Relaxed structures from a DFT study of Cu on Ga's site in free-standing monolayer GaS

They can include metastable forms and reference structures, such as a clean host or a free molecule. Learned potentials proposed many of the starting structures, and made any amorphous part.

A slab (CuGa71S72, charge +1, net moment 1 μB), relaxed in HSE06:
144
Lattice="21.5908 0 0 -10.7954 18.6982 0 0 0 21" pbc="T T F"
S 3.614 2.082 8.181
S 7.201 2.075 8.189
S 10.794 2.078 8.174
S 14.388 2.082 8.186
S 17.978 2.095 8.16
S -1.797 5.204 8.171
S 1.802 5.204 8.171
S 5.4 5.194 8.187
S 8.997 5.191 8.176
S 12.594 5.194 8.174
S 16.192 5.2 8.186
S -3.597 8.315 8.174
S 0.002 8.306 8.191
S 3.6 8.312 8.176
S 7.198 8.305 8.178
S 10.799 8.305 8.179
S 14.395 8.309 8.175
S -5.394 11.426 8.182
S -1.796 11.427 8.177
S 1.803 11.428 8.183
S 5.392 11.42 8.17
S 8.999 11.411 8.182
S 12.604 11.421 8.184
S -7.179 14.538 8.17
S -3.6 14.546 8.195
S -0.001 14.542 8.179
S 3.596 14.543 8.183
S -5.39 17.655 8.184
S -1.796 17.658 8.176
S 1.793 17.658 8.178
S 5.383 17.664 8.168
S 7.185 14.539 8.306
S 10.816 14.526 8.276
S 0.002 2.092 8.417
S -8.983 17.663 8.415
S 8.993 17.69 8.454
Ga 10.789 0.006 9.245
Ga 9.001 3.117 9.248
Ga 12.582 3.122 9.246
Ga -3.599 6.248 9.248
Ga 7.203 6.226 9.248
Ga 10.796 6.223 9.245
Ga 14.387 6.234 9.246
Ga -5.396 9.345 9.244
Ga 1.802 9.348 9.249
Ga 5.397 9.336 9.245
Ga 8.999 9.319 9.249
Ga 12.601 9.332 9.248
Ga -1.799 9.352 9.247
Ga -0.001 12.465 9.247
Ga 9.009 15.527 9.244
Ga 1.784 15.584 9.249
Ga 0.039 0.03 9.313
Ga 7.213 -0.001 9.255
Ga 14.365 0.01 9.25
Ga 3.715 0.06 9.329
Ga 17.855 0.09 9.308
Ga 5.416 3.123 9.262
Ga 16.175 3.132 9.255
Ga 1.907 3.188 9.315
Ga 19.692 3.188 9.312
Ga 0.004 6.232 9.263
Ga 3.604 6.241 9.251
Ga 7.188 12.384 9.265
Ga 10.804 12.389 9.273
Ga -7.18 12.458 9.256
Ga -3.591 12.462 9.251
Ga 3.595 12.459 9.252
Ga -8.921 15.497 9.34
Ga -5.386 15.584 9.271
Ga -1.794 15.586 9.251
Ga 5.331 15.618 9.277
Ga 10.79 0.006 11.707
Ga 14.361 0.007 11.718
Ga 17.88 0.049 11.746
Ga 5.403 3.116 11.729
Ga 9 3.117 11.71
Ga 12.584 3.122 11.708
Ga 16.187 3.125 11.724
Ga 0.003 6.236 11.731
Ga 3.602 6.243 11.717
Ga 7.202 6.223 11.71
Ga 10.796 6.222 11.708
Ga 14.388 6.232 11.707
Ga -3.598 6.251 11.714
Ga -5.395 9.343 11.705
Ga 1.802 9.349 11.71
Ga 5.396 9.333 11.709
Ga 8.999 9.316 11.713
Ga 12.602 9.33 11.712
Ga -1.8 9.353 11.709
Ga 7.18 12.374 11.72
Ga 10.806 12.394 11.73
Ga -7.174 12.452 11.723
Ga -3.588 12.458 11.712
Ga -0.002 12.464 11.709
Ga 3.592 12.456 11.714
Ga -5.381 15.58 11.742
Ga -1.791 15.585 11.712
Ga 1.782 15.583 11.713
Ga 5.327 15.611 11.734
Ga -3.578 18.694 11.721
Ga 3.676 0.016 11.773
Ga 1.853 3.176 11.759
Ga 19.745 3.177 11.753
Ga -8.903 15.543 11.77
Ga 8.984 15.533 11.87
Cu 0.05 0.015 12.003
S 8.951 17.665 12.53
S 0 2.138 12.595
S 7.147 14.493 12.717
S -8.929 17.631 12.655
S 3.619 2.092 12.83
S 7.209 2.076 12.778
S 10.796 2.078 12.778
S 14.383 2.082 12.774
S 17.972 2.095 12.832
S -1.813 5.241 12.813
S 1.815 5.243 12.818
S 5.403 5.2 12.777
S 8.999 5.192 12.778
S 12.594 5.193 12.778
S 16.191 5.204 12.772
S -3.6 8.321 12.778
S 0.001 8.321 12.774
S 3.603 8.318 12.78
S 7.196 8.302 12.777
S 10.801 8.299 12.778
S 14.398 8.305 12.777
S -5.384 11.412 12.778
S -1.793 11.425 12.78
S 1.798 11.426 12.776
S 5.381 11.404 12.796
S 8.995 11.397 12.795
S 12.612 11.407 12.79
S -7.144 14.496 12.84
S -3.58 14.534 12.779
S 0 14.538 12.78
S 3.576 14.532 12.792
S 10.816 14.505 12.756
S -5.341 17.647 12.822
S -1.783 17.657 12.783
S 1.783 17.658 12.779
S 5.343 17.661 12.825

A slab (CuGa71S72, charge +2), relaxed in HSE06:
144
Lattice="21.5908 0 0 -10.7954 18.6982 0 0 0 21" pbc="T T F"
S 9.047 17.48 7.895
S 10.879 14.44 8.081
S 7.142 14.459 8.122
S 9.001 11.382 8.242
S 12.632 11.377 8.25
S -7.149 14.514 8.244
S -8.851 17.593 8.235
S 3.607 2.1 8.339
S 7.205 2.083 8.321
S 10.801 2.082 8.329
S 5.401 5.193 8.324
S 9 5.189 8.314
S 12.602 5.189 8.331
S -3.58 8.281 8.331
S 0.005 8.284 8.34
S 3.592 8.292 8.311
S 7.195 8.289 8.289
S 10.807 8.287 8.286
S 14.416 8.283 8.308
S -5.363 11.398 8.278
S -1.784 11.411 8.31
S 1.794 11.408 8.298
S 5.377 11.385 8.263
S -3.576 14.54 8.295
S 0.015 14.545 8.307
S 3.591 14.53 8.289
S 5.346 17.618 8.347
S -5.371 17.669 8.296
S -1.779 17.663 8.309
S 1.822 17.672 8.336
S 14.395 2.09 8.352
S 18.021 2.145 8.437
S 0.006 2.173 8.378
S -1.786 5.161 8.414
S 1.802 5.174 8.381
S 16.208 5.165 8.377
Ga -10.724 18.684 8.455
Ga 7.271 18.653 8.578
Ga 9.036 15.298 9.127
Ga 9 9.312 9.344
Ga -7.163 12.431 9.326
Ga 7.188 12.393 9.29
Ga 10.826 12.398 9.28
Ga 12.612 15.442 9.314
Ga 5.422 15.455 9.339
Ga 7.223 0.005 9.384
Ga 10.785 0.009 9.395
Ga 3.711 0.053 9.433
Ga 14.326 0.057 9.445
Ga 5.433 3.135 9.408
Ga 8.993 3.126 9.394
Ga 12.558 3.14 9.415
Ga -3.595 6.246 9.445
Ga 3.622 6.24 9.412
Ga 7.204 6.229 9.384
Ga 10.788 6.232 9.384
Ga 14.384 6.239 9.408
Ga -5.383 9.34 9.377
Ga -1.788 9.345 9.398
Ga 1.806 9.339 9.39
Ga 5.399 9.319 9.363
Ga 12.605 9.321 9.356
Ga 3.592 12.428 9.35
Ga -3.584 12.459 9.364
Ga 0.006 12.459 9.375
Ga -5.373 15.578 9.358
Ga -1.789 15.581 9.375
Ga 1.797 15.574 9.382
Ga 16.099 3.149 9.491
Ga 1.917 3.155 9.527
Ga 0.026 6.245 9.459
Ga -1.771 3.172 9.591
Ga 8.977 15.493 11.556
S 8.86 17.889 11.583
Ga 7.197 0.002 11.849
Ga 7.201 6.24 11.849
Ga 10.779 6.251 11.848
Ga 8.999 9.345 11.806
Ga -5.4 9.371 11.84
Ga 5.413 9.352 11.827
Ga 12.581 9.368 11.818
Ga -7.188 12.469 11.787
Ga -3.596 12.473 11.827
Ga 0.006 12.471 11.838
Ga 3.604 12.45 11.814
Ga 7.208 12.451 11.763
Ga 10.794 12.495 11.752
Ga 5.411 15.517 11.796
Ga -8.987 15.607 11.768
Ga -5.396 15.587 11.822
Ga -1.799 15.585 11.839
Ga 1.793 15.58 11.841
Ga 10.767 0.011 11.859
Ga 14.308 0.061 11.902
Ga 5.402 3.124 11.875
Ga 8.981 3.13 11.858
Ga 12.547 3.15 11.883
Ga -3.603 6.281 11.901
Ga 0.026 6.272 11.921
Ga 3.622 6.258 11.875
Ga 14.364 6.272 11.871
Ga -1.793 9.369 11.862
Ga 1.815 9.363 11.854
Ga -7.207 18.691 11.888
Ga 1.794 3.127 11.994
Ga -1.696 3.175 12.046
Ga 16.108 3.18 11.951
Cu -0.028 0.089 12.373
Ga 17.924 0.069 12.586
S 9.008 11.456 12.827
S 12.573 11.471 12.844
S -7.216 14.537 12.839
S 7.262 14.586 12.805
S 10.732 14.625 12.77
S -8.996 17.62 12.806
S 7.2 2.075 12.923
S 10.777 2.082 12.935
S 5.413 5.205 12.931
S 8.995 5.206 12.922
S 12.577 5.22 12.936
S 3.623 8.345 12.921
S 7.21 8.33 12.897
S 10.791 8.335 12.896
S -3.608 8.354 12.937
S 0.013 8.355 12.945
S 14.379 8.351 12.91
S -5.406 11.447 12.888
S -1.796 11.449 12.908
S 1.817 11.448 12.905
S 5.428 11.455 12.868
S -3.601 14.547 12.891
S 0.009 14.549 12.907
S 3.623 14.544 12.88
S -5.384 17.649 12.904
S -1.802 17.657 12.918
S 1.778 17.655 12.934
S 3.622 2.067 12.955
S 14.349 2.099 12.995
S 1.834 5.247 12.969
S 16.169 5.244 12.969
S -1.811 5.279 12.997
S 5.302 17.595 12.978
S 0.021 2.191 13.105
S 17.965 2.215 13.097

A slab (CuGa71S72, charge -1, net moment 1 μB), relaxed in r2SCAN+rVV10:
144
Lattice="21.4627 0 0 -10.7314 18.5873 0 0 0 21" pbc="T T F"
S 3.573 2.062 8.208
S 7.151 2.064 8.205
S 10.731 2.066 8.198
S 14.31 2.065 8.202
S 17.89 2.063 8.206
S -1.786 5.164 8.197
S 1.787 5.164 8.198
S 5.364 5.16 8.203
S 8.942 5.162 8.198
S 12.52 5.163 8.198
S 16.099 5.162 8.202
S -3.577 8.263 8.195
S 0 8.259 8.203
S 3.577 8.262 8.195
S 7.155 8.26 8.197
S 10.732 8.262 8.198
S 14.308 8.261 8.197
S -5.365 11.359 8.197
S -1.788 11.36 8.197
S 1.788 11.36 8.196
S 5.365 11.359 8.195
S 8.944 11.362 8.203
S 12.52 11.363 8.205
S -7.152 14.458 8.201
S -3.579 14.458 8.207
S 0 14.457 8.197
S 3.579 14.458 8.204
S 7.153 14.459 8.198
S 10.732 14.462 8.208
S -5.365 17.552 8.201
S -1.788 17.554 8.197
S 1.787 17.554 8.196
S 5.366 17.553 8.197
S 0 2.039 8.299
S -8.964 17.567 8.302
S 8.966 17.568 8.299
Ga 3.587 0.002 9.313
Ga 10.731 -0.002 9.27
Ga 17.877 0.002 9.309
Ga -1.794 3.105 9.31
Ga 1.795 3.104 9.31
Ga 5.352 3.09 9.282
Ga 8.939 3.095 9.274
Ga 12.523 3.096 9.272
Ga 16.11 3.091 9.278
Ga -3.57 6.194 9.273
Ga 0 6.187 9.282
Ga 3.57 6.194 9.274
Ga 7.151 6.194 9.272
Ga 10.731 6.196 9.271
Ga 14.312 6.195 9.272
Ga -5.364 9.295 9.269
Ga -1.789 9.293 9.271
Ga 1.789 9.293 9.271
Ga 5.365 9.294 9.268
Ga 8.943 9.298 9.272
Ga 12.521 9.298 9.272
Ga -7.152 12.399 9.276
Ga -3.578 12.392 9.274
Ga 0 12.392 9.271
Ga 3.579 12.392 9.271
Ga 7.153 12.399 9.274
Ga 10.731 12.407 9.281
Ga -5.374 15.494 9.286
Ga -1.789 15.49 9.274
Ga 1.789 15.49 9.272
Ga 5.374 15.494 9.282
Ga 8.941 15.481 9.311
Ga 12.523 15.48 9.313
Ga -3.582 18.581 9.277
Ga 3.583 18.582 9.273
Ga 0.001 0 9.524
Ga 10.731 -0.002 11.706
Ga -1.771 3.098 11.741
Ga 1.771 3.098 11.741
Ga 5.347 3.087 11.719
Ga 8.939 3.095 11.709
Ga 12.523 3.096 11.708
Ga 16.115 3.088 11.716
Ga -3.57 6.2 11.711
Ga 0.001 6.189 11.723
Ga 3.57 6.199 11.711
Ga 7.151 6.194 11.708
Ga 10.731 6.196 11.708
Ga 14.312 6.194 11.708
Ga -5.364 9.295 11.705
Ga -1.789 9.295 11.708
Ga 1.79 9.295 11.708
Ga 5.365 9.295 11.704
Ga 8.943 9.298 11.708
Ga 12.52 9.298 11.708
Ga -7.147 12.396 11.714
Ga -3.577 12.39 11.71
Ga 0 12.392 11.708
Ga 3.577 12.39 11.708
Ga 7.148 12.396 11.711
Ga 10.731 12.413 11.719
Ga -8.934 15.504 11.743
Ga -5.372 15.493 11.728
Ga -1.787 15.49 11.711
Ga 1.788 15.49 11.709
Ga 5.372 15.493 11.724
Ga 8.934 15.506 11.741
Ga -7.162 18.572 11.744
Ga -3.577 18.579 11.715
Ga 3.578 18.579 11.711
Ga 7.163 18.572 11.74
Cu 0 0.001 11.927
S 0 2.107 12.753
S 3.579 2.067 12.805
S 7.157 2.064 12.782
S 10.731 2.065 12.78
S 14.306 2.064 12.779
S 17.883 2.067 12.802
S -1.8 5.194 12.8
S 1.8 5.193 12.801
S 5.366 5.167 12.78
S 8.943 5.164 12.781
S 12.519 5.164 12.78
S 16.097 5.166 12.778
S -3.58 8.27 12.782
S 0.001 8.271 12.78
S 3.581 8.27 12.781
S 7.154 8.261 12.779
S 10.731 8.261 12.78
S 14.309 8.261 12.779
S -5.36 11.351 12.784
S -1.786 11.36 12.782
S 1.787 11.36 12.781
S 5.36 11.351 12.781
S 8.94 11.357 12.78
S 12.522 11.357 12.78
S -7.134 14.431 12.805
S 7.134 14.432 12.801
S -3.568 14.452 12.783
S 0.001 14.454 12.782
S 3.569 14.452 12.78
S 10.731 14.454 12.805
S -8.907 17.534 12.754
S -5.334 17.55 12.805
S 5.334 17.55 12.801
S 8.907 17.535 12.753
S -1.779 17.553 12.784
S 1.78 17.553 12.782

A slab (CuGa71S72, charge -1, net moment 1 μB), relaxed in HSE06:
144
Lattice="21.5908 0 0 -10.7954 18.6982 0 0 0 21" pbc="T T F"
S 3.591 2.073 8.212
S 7.192 2.076 8.196
S 10.796 2.078 8.187
S 14.399 2.076 8.196
S 18 2.073 8.212
S -1.796 5.192 8.199
S 1.796 5.192 8.199
S 5.394 5.19 8.197
S 8.995 5.193 8.187
S 12.596 5.193 8.187
S 16.197 5.19 8.197
S -3.597 8.31 8.187
S 0 8.306 8.198
S 3.598 8.31 8.187
S 7.197 8.31 8.187
S 10.796 8.312 8.187
S 14.394 8.31 8.187
S -5.397 11.427 8.187
S -1.799 11.427 8.188
S 1.799 11.427 8.188
S 5.398 11.428 8.187
S 8.998 11.432 8.197
S 12.593 11.432 8.197
S -7.197 14.547 8.198
S -3.602 14.545 8.198
S 0 14.543 8.188
S 3.602 14.545 8.198
S 7.198 14.547 8.199
S 10.795 14.552 8.212
S -5.401 17.658 8.198
S -1.8 17.659 8.187
S 1.8 17.659 8.187
S 5.402 17.658 8.198
S 0 2.053 8.306
S -9.017 17.671 8.306
S 9.017 17.672 8.306
Ga 3.609 0.003 9.312
Ga 10.796 -0.002 9.251
Ga 17.982 0.003 9.312
Ga 1.807 3.124 9.312
Ga 5.384 3.109 9.269
Ga 8.992 3.113 9.253
Ga 12.599 3.113 9.253
Ga 16.207 3.109 9.269
Ga 19.784 3.124 9.312
Ga -3.591 6.231 9.261
Ga 0 6.223 9.274
Ga 3.591 6.231 9.261
Ga 7.193 6.231 9.254
Ga 10.796 6.233 9.251
Ga 14.399 6.231 9.254
Ga -5.396 9.35 9.251
Ga -1.8 9.348 9.255
Ga 1.8 9.348 9.255
Ga 5.396 9.35 9.251
Ga 8.996 9.354 9.254
Ga 12.596 9.354 9.254
Ga -7.195 12.473 9.261
Ga -3.6 12.466 9.255
Ga 0 12.466 9.253
Ga 3.6 12.466 9.255
Ga 7.195 12.473 9.261
Ga 10.795 12.481 9.27
Ga -5.406 15.587 9.274
Ga -1.8 15.583 9.255
Ga 1.8 15.583 9.255
Ga 5.406 15.587 9.274
Ga 8.993 15.572 9.312
Ga 12.598 15.571 9.312
Ga -3.604 18.693 9.26
Ga 3.604 18.693 9.26
Ga 0.001 0 9.502
Ga 5.379 3.105 11.731
Ga 8.993 3.114 11.714
Ga 12.599 3.114 11.714
Ga 16.212 3.105 11.731
Ga -3.591 6.238 11.722
Ga 0 6.228 11.74
Ga 3.592 6.238 11.722
Ga 7.193 6.231 11.714
Ga 10.796 6.233 11.712
Ga 14.398 6.231 11.714
Ga -5.396 9.35 11.711
Ga -1.8 9.351 11.716
Ga 1.8 9.351 11.716
Ga 5.396 9.35 11.712
Ga 8.996 9.354 11.714
Ga 12.595 9.354 11.714
Ga -7.189 12.469 11.722
Ga -3.597 12.464 11.716
Ga 0 12.465 11.714
Ga 3.598 12.464 11.716
Ga 7.189 12.469 11.722
Ga 10.795 12.488 11.731
Ga -5.402 15.584 11.739
Ga -1.797 15.582 11.716
Ga 1.798 15.582 11.716
Ga 5.402 15.584 11.739
Ga -3.597 18.69 11.722
Ga 0 18.696 11.711
Ga 3.598 18.69 11.722
Ga -1.778 3.118 11.767
Ga 1.778 3.119 11.767
Ga -8.984 15.599 11.767
Ga 8.984 15.599 11.767
Ga -7.205 18.679 11.766
Ga 7.206 18.679 11.767
Cu 0 0 11.978
S 0 2.14 12.785
S 3.603 2.08 12.813
S 7.202 2.077 12.78
S 10.796 2.077 12.776
S 14.389 2.077 12.78
S 17.987 2.081 12.813
S -1.813 5.231 12.809
S 1.813 5.231 12.809
S 5.4 5.199 12.781
S 8.997 5.194 12.777
S 12.594 5.194 12.777
S 16.192 5.199 12.781
S -3.602 8.321 12.782
S 0 8.324 12.783
S 3.603 8.321 12.782
S 7.197 8.31 12.776
S 10.796 8.309 12.777
S 14.394 8.31 12.776
S -5.39 11.418 12.782
S -1.797 11.428 12.78
S 1.797 11.428 12.78
S 5.391 11.418 12.782
S 8.993 11.423 12.781
S 12.598 11.423 12.781
S -7.172 14.513 12.809
S -3.587 14.536 12.782
S 0 14.54 12.78
S 3.587 14.536 12.782
S 7.172 14.513 12.809
S 10.796 14.538 12.813
S -8.942 17.628 12.784
S 8.942 17.629 12.785
S -5.359 17.653 12.808
S -1.788 17.658 12.781
S 1.788 17.658 12.781
S 5.359 17.653 12.808

A slab (CuGa71S72, charge -2), relaxed in r2SCAN+rVV10:
144
Lattice="21.4627 0 0 -10.7314 18.5873 0 0 0 21" pbc="T T F"
S 0 2.06 8.132
S -8.949 17.559 8.131
S 8.948 17.558 8.129
S 3.559 2.056 8.208
S 7.146 2.064 8.182
S 10.731 2.065 8.181
S 14.316 2.064 8.181
S 17.904 2.055 8.208
S -1.788 5.158 8.196
S 1.787 5.157 8.196
S 5.36 5.158 8.183
S 8.941 5.163 8.18
S 12.521 5.162 8.18
S 16.102 5.158 8.182
S -3.576 8.26 8.179
S 0 8.26 8.183
S 3.576 8.26 8.179
S 7.153 8.262 8.182
S 10.731 8.263 8.18
S 14.309 8.262 8.182
S -5.366 11.361 8.178
S -1.789 11.359 8.181
S 1.788 11.359 8.181
S 5.365 11.361 8.178
S 8.945 11.367 8.181
S 12.518 11.367 8.181
S -7.159 14.462 8.195
S -3.578 14.458 8.181
S 0 14.457 8.18
S 3.578 14.458 8.181
S 7.159 14.462 8.195
S 10.731 14.478 8.207
S -5.372 17.557 8.195
S -1.79 17.554 8.178
S 1.79 17.555 8.178
S 5.372 17.557 8.194
Ga -1.725 3.056 9.278
Ga 1.725 3.056 9.278
Ga 5.336 3.081 9.262
Ga 8.932 3.091 9.252
Ga 12.531 3.091 9.252
Ga 16.127 3.081 9.262
Ga -3.564 6.185 9.26
Ga -0.001 6.182 9.267
Ga 3.564 6.186 9.26
Ga 7.142 6.191 9.252
Ga 10.731 6.196 9.251
Ga 14.32 6.19 9.252
Ga -5.36 9.297 9.251
Ga -1.787 9.289 9.254
Ga 1.786 9.289 9.254
Ga 5.36 9.297 9.251
Ga 8.942 9.308 9.252
Ga 12.521 9.307 9.252
Ga -7.157 12.409 9.258
Ga -3.581 12.396 9.253
Ga 0 12.392 9.252
Ga 3.58 12.396 9.253
Ga 7.157 12.409 9.258
Ga 10.731 12.426 9.261
Ga -5.378 15.497 9.266
Ga -1.794 15.491 9.253
Ga 1.794 15.491 9.253
Ga 5.378 15.497 9.265
Ga -8.948 15.567 9.276
Ga 8.948 15.567 9.276
Ga -7.224 18.554 9.277
Ga -3.593 18.582 9.258
Ga 0 18.581 9.251
Ga 3.593 18.582 9.258
Ga 7.223 18.553 9.277
Ga -0.001 0.001 9.512
Ga -1.698 3.032 11.723
Ga 1.698 3.032 11.723
Ga 5.33 3.078 11.696
Ga 8.931 3.091 11.688
Ga 12.531 3.09 11.688
Ga 16.133 3.078 11.695
Ga -3.561 6.187 11.694
Ga -0.001 6.179 11.706
Ga 3.56 6.187 11.694
Ga 7.142 6.19 11.689
Ga 10.731 6.196 11.687
Ga 14.32 6.19 11.688
Ga -5.36 9.297 11.687
Ga -1.787 9.29 11.692
Ga 1.786 9.29 11.692
Ga 5.359 9.298 11.687
Ga 8.942 9.308 11.688
Ga 12.521 9.308 11.688
Ga -7.155 12.41 11.692
Ga -3.58 12.396 11.691
Ga 0 12.392 11.689
Ga 3.58 12.396 11.691
Ga 7.154 12.41 11.692
Ga 10.731 12.433 11.694
Ga -5.38 15.498 11.705
Ga -1.793 15.49 11.691
Ga 1.793 15.49 11.69
Ga 5.38 15.498 11.704
Ga -8.955 15.6 11.721
Ga 8.955 15.601 11.722
Ga -7.256 18.543 11.722
Ga 7.257 18.541 11.722
Ga -3.593 18.578 11.693
Ga 0 18.581 11.687
Ga 3.594 18.578 11.692
Cu 21.46 -0.001 11.835
S 3.563 2.057 12.759
S 7.151 2.065 12.763
S 10.731 2.065 12.756
S 14.312 2.065 12.762
S 17.899 2.057 12.759
S -1.796 5.173 12.765
S 1.795 5.173 12.765
S 5.363 5.161 12.763
S 8.942 5.163 12.758
S 12.52 5.163 12.758
S 16.099 5.161 12.763
S -3.579 8.266 12.763
S 0 8.269 12.766
S 3.579 8.266 12.763
S 7.153 8.262 12.756
S 10.731 8.262 12.757
S 14.309 8.262 12.756
S -5.363 11.355 12.762
S -1.788 11.36 12.761
S 1.788 11.36 12.761
S 5.362 11.355 12.762
S 8.944 11.363 12.762
S 12.519 11.363 12.762
S -7.15 14.446 12.763
S 7.15 14.446 12.762
S -3.57 14.453 12.766
S 0 14.456 12.76
S 3.57 14.453 12.765
S 10.731 14.473 12.758
S -5.354 17.557 12.763
S -1.784 17.554 12.762
S 1.784 17.554 12.762
S 5.354 17.556 12.763
S 0 2.085 12.869
S -8.926 17.544 12.868
S 8.924 17.544 12.871

A slab (CuGa71S72, charge -2), relaxed in HSE06:
144
Lattice="21.5908 0 0 -10.7954 18.6982 0 0 0 21" pbc="T T F"
S 0 2.078 8.115
S -8.996 17.659 8.116
S 8.996 17.659 8.115
S 3.578 2.066 8.197
S 7.189 2.076 8.162
S 10.796 2.077 8.16
S 14.403 2.076 8.162
S 18.013 2.066 8.198
S -1.798 5.189 8.18
S 1.798 5.189 8.179
S 5.392 5.188 8.162
S 8.994 5.193 8.159
S 12.597 5.193 8.159
S 16.199 5.188 8.163
S -3.597 8.31 8.158
S 0 8.309 8.162
S 3.597 8.31 8.157
S 7.197 8.311 8.161
S 10.796 8.313 8.159
S 14.395 8.311 8.161
S -5.397 11.428 8.157
S -1.799 11.427 8.159
S 1.799 11.427 8.159
S 5.398 11.428 8.157
S 8.999 11.435 8.162
S 12.592 11.435 8.163
S -7.201 14.547 8.179
S -3.599 14.543 8.162
S 0 14.543 8.159
S 3.599 14.543 8.162
S 7.201 14.547 8.179
S 10.795 14.567 8.198
S -5.403 17.661 8.179
S -1.8 17.658 8.157
S 1.8 17.658 8.157
S 5.403 17.661 8.179
Ga 5.368 3.099 9.236
Ga 8.985 3.109 9.223
Ga 12.606 3.109 9.223
Ga 16.223 3.099 9.236
Ga -3.586 6.223 9.232
Ga 0 6.22 9.241
Ga 3.586 6.223 9.231
Ga 7.185 6.227 9.223
Ga 10.796 6.233 9.221
Ga 14.406 6.227 9.223
Ga -1.797 9.344 9.224
Ga 1.797 9.344 9.224
Ga -5.392 9.352 9.222
Ga 5.392 9.352 9.221
Ga 8.995 9.363 9.223
Ga 12.596 9.363 9.223
Ga -7.198 12.481 9.231
Ga -3.601 12.469 9.224
Ga 0 12.465 9.223
Ga 3.602 12.469 9.224
Ga 7.199 12.481 9.231
Ga 10.796 12.5 9.237
Ga -5.409 15.588 9.24
Ga -1.804 15.582 9.224
Ga 1.804 15.582 9.224
Ga 5.409 15.588 9.24
Ga -3.613 18.692 9.231
Ga 0 18.691 9.221
Ga 3.613 18.692 9.231
Ga -1.733 3.076 9.258
Ga 1.733 3.076 9.257
Ga -8.998 15.66 9.257
Ga 8.998 15.66 9.257
Ga -7.265 18.661 9.256
Ga 7.265 18.661 9.257
Ga -0.001 0.001 9.504
Ga -1.707 3.056 11.729
Ga 1.708 3.056 11.729
Ga 5.363 3.096 11.693
Ga 8.985 3.109 11.683
Ga 12.606 3.109 11.683
Ga 16.228 3.096 11.693
Ga -3.584 6.227 11.689
Ga 0 6.219 11.704
Ga 3.584 6.227 11.689
Ga 7.185 6.227 11.683
Ga 10.796 6.233 11.681
Ga 14.406 6.227 11.683
Ga -1.797 9.346 11.686
Ga 1.798 9.346 11.686
Ga -5.391 9.353 11.682
Ga 5.392 9.353 11.681
Ga 8.996 9.363 11.683
Ga 12.596 9.363 11.683
Ga -7.195 12.482 11.689
Ga -3.6 12.469 11.686
Ga 0 12.465 11.683
Ga 3.601 12.469 11.686
Ga 7.195 12.481 11.689
Ga 10.796 12.506 11.694
Ga -5.409 15.589 11.703
Ga -1.803 15.582 11.686
Ga 1.803 15.582 11.686
Ga 5.41 15.589 11.703
Ga -9.002 15.691 11.728
Ga 9.003 15.692 11.729
Ga -7.295 18.649 11.728
Ga 7.295 18.649 11.729
Ga -3.611 18.688 11.689
Ga 0 18.691 11.681
Ga 3.611 18.689 11.689
Cu 0 0 11.878
S 3.586 2.07 12.749
S 7.195 2.076 12.75
S 10.796 2.077 12.742
S 18.005 2.07 12.75
S 8.996 5.194 12.743
S 12.595 5.194 12.743
S 7.197 8.311 12.742
S 10.796 8.311 12.743
S 14.395 8.311 12.742
S -1.797 11.428 12.747
S 1.798 11.428 12.747
S 0 14.541 12.747
S 10.796 14.557 12.75
S -1.792 17.658 12.75
S 1.792 17.658 12.75
S 14.396 2.076 12.75
S -1.809 5.211 12.755
S 1.809 5.211 12.754
S 5.396 5.193 12.75
S 16.195 5.193 12.751
S -3.601 8.317 12.75
S 0 8.321 12.754
S 3.601 8.317 12.75
S -5.392 11.421 12.75
S 5.393 11.421 12.75
S 8.996 11.429 12.75
S 12.595 11.429 12.75
S -7.187 14.526 12.754
S -3.589 14.538 12.754
S 3.589 14.538 12.754
S 7.187 14.526 12.754
S -5.378 17.659 12.754
S 5.378 17.659 12.754
S 0 2.129 12.885
S -8.951 17.634 12.884
S 8.952 17.634 12.885
